Relaxed surfaces of PdNb3 (Pm-3n)

Miller indices refer to the conventional cell with roughly a = 5.2 Å. A slab's termination, or an adsorbate's site, needn't be the most stable one. Unless it was free, the lattice is the bulk crystal's, which may come from another functional.

A (100) slab with NbPd6 beyond the crystal's formula (Nb13Pd10), relaxed in r2SCAN:
23
Lattice="5.1745 0 0 0 5.1745 0 0 0 27.7163" pbc="T T F"
Pd 2.587 2.587 7.561
Pd 1.315 0 7.841
Pd 3.86 0 7.841
Nb 0 2.587 8.612
Nb 2.587 1.298 9.954
Nb 2.587 3.876 9.954
Pd 0 0 10.222
Nb 0 2.587 11.177
Pd 2.587 2.587 12.509
Nb 1.297 0 12.61
Nb 3.878 0 12.61
Nb 0 2.587 13.858
Nb 2.587 1.291 15.106
Nb 2.587 3.884 15.106
Pd 0 0 15.208
Nb 0 2.587 16.54
Pd 2.587 2.587 17.494
Nb 1.289 0 17.762
Nb 3.885 0 17.762
Nb 0 2.587 19.105
Pd 2.587 1.272 19.875
Pd 2.587 3.902 19.875
Pd 0 0 20.156

A (100) slab with NbPd9 beyond the crystal's formula (Nb22Pd16), relaxed in r2SCAN:
38
Lattice="7.3179 0 0 0 7.3179 0 0 0 25.129" pbc="T T F"
Pd 3.634 3.626 7.543
Pd 7.285 7.293 7.543
Pd 6.413 2.754 7.701
Pd 4.583 0.924 7.793
Nb 0.864 4.523 7.81
Pd 2.682 6.341 7.76
Nb 1.917 1.709 8.593
Nb 5.368 5.576 8.593
Nb 6.405 0.939 9.967
Nb 4.598 2.746 9.967
Nb 2.75 4.561 9.99
Nb 0.902 6.409 9.99
Pd 7.271 3.613 10.086
Pd 3.65 7.309 10.134
Nb 1.804 1.845 11.247
Nb 5.504 5.462 11.247
Nb 4.566 0.907 12.541
Nb 0.933 4.592 12.505
Pd 0 0 12.565
Nb 6.385 2.726 12.624
Pd 3.659 3.659 12.565
Nb 2.752 6.411 12.588
Nb 1.814 1.855 13.882
Nb 5.514 5.473 13.882
Pd 3.668 0.009 14.995
Pd 0.046 3.705 15.043
Nb 6.416 0.909 15.139
Nb 4.568 2.757 15.139
Nb 2.72 4.572 15.162
Nb 0.913 6.379 15.162
Nb 1.95 1.742 16.536
Nb 5.4 5.609 16.536
Nb 6.454 2.795 17.319
Pd 2.734 6.393 17.336
Pd 4.636 0.977 17.369
Pd 0.905 4.564 17.428
Pd 0.033 0.025 17.586
Pd 3.683 3.692 17.586

A (100) slab with Pd6 beyond the crystal's formula (Nb24Pd14), relaxed in r2SCAN:
38
Lattice="7.3179 0 0 0 7.3179 0 0 0 25.129" pbc="T T F"
Pd 0 0 7.561
Nb 6.494 2.836 7.554
Pd 3.659 3.659 7.561
Nb 0.823 4.482 7.554
Pd 4.631 0.972 7.807
Pd 2.687 6.346 7.807
Nb 1.891 1.768 8.557
Nb 5.426 5.55 8.557
Nb 6.414 0.925 9.989
Nb 4.584 2.755 9.989
Pd 0 3.659 10.016
Nb 2.734 4.563 9.989
Nb 0.904 6.393 9.989
Pd 3.659 0 10.148
Nb 1.788 1.871 11.248
Nb 5.53 5.447 11.248
Pd 0 0 12.565
Nb 4.574 0.915 12.565
Nb 6.392 2.733 12.565
Pd 3.659 3.659 12.565
Nb 0.926 4.585 12.565
Nb 2.744 6.403 12.565
Nb 1.788 1.871 13.881
Nb 5.53 5.447 13.881
Pd 3.659 0 14.981
Nb 6.414 0.925 15.14
Nb 4.584 2.755 15.14
Pd 0 3.659 15.113
Nb 2.734 4.563 15.14
Nb 0.904 6.393 15.14
Nb 1.891 1.768 16.572
Nb 5.426 5.55 16.572
Pd 4.631 0.972 17.322
Pd 2.687 6.346 17.322
Pd 0 0 17.568
Nb 6.494 2.836 17.575
Pd 3.659 3.659 17.568
Nb 0.823 4.482 17.575
